Relaxed crystal structures

Sr2YMoO6 (C2/m), relaxed in r2SCAN+U:
{"group": "C2/m", "cell": {"a": 9.957, "b": 5.865, "c": 5.883, "beta": 125.63}, "sites": [["Sr", "4i", 0.2477, 0, 0.7317], ["Y", "2a", 0, 0, 0], ["Mo", "2d", 0, 0.5, 0.5], ["O", "4i", 0.2725, 0, 0.1864], ["O", "8j", 0.049, 0.2604, 0.3128]]}

Li2GaMoO4 (P2/c), relaxed in r2SCAN+U:
{"group": "P2/c", "cell": {"a": 10.044, "b": 2.949, "c": 5.14, "beta": 99.93}, "sites": [["Li", "4g", 0.2413, 0.2402, 0.0013], ["Ga", "2e", 0, 0.2503, 0.25], ["Mo", "2f", 0.5, 0.7148, 0.25], ["O", "4g", 0.1075, 0.2506, 0.6198], ["O", "4g", 0.3715, 0.22, 0.3771]]}

GaMoO3 (R-3), relaxed in HSE06:
{"group": "R-3", "cell": {"a": 4.969, "c": 14.738}, "sites": [["Mo", "6c", 0, 0, 0.343], ["Ga", "6c", 0, 0, 0.1486], ["O", "18f", 0.3128, 0.0091, 0.244]]}
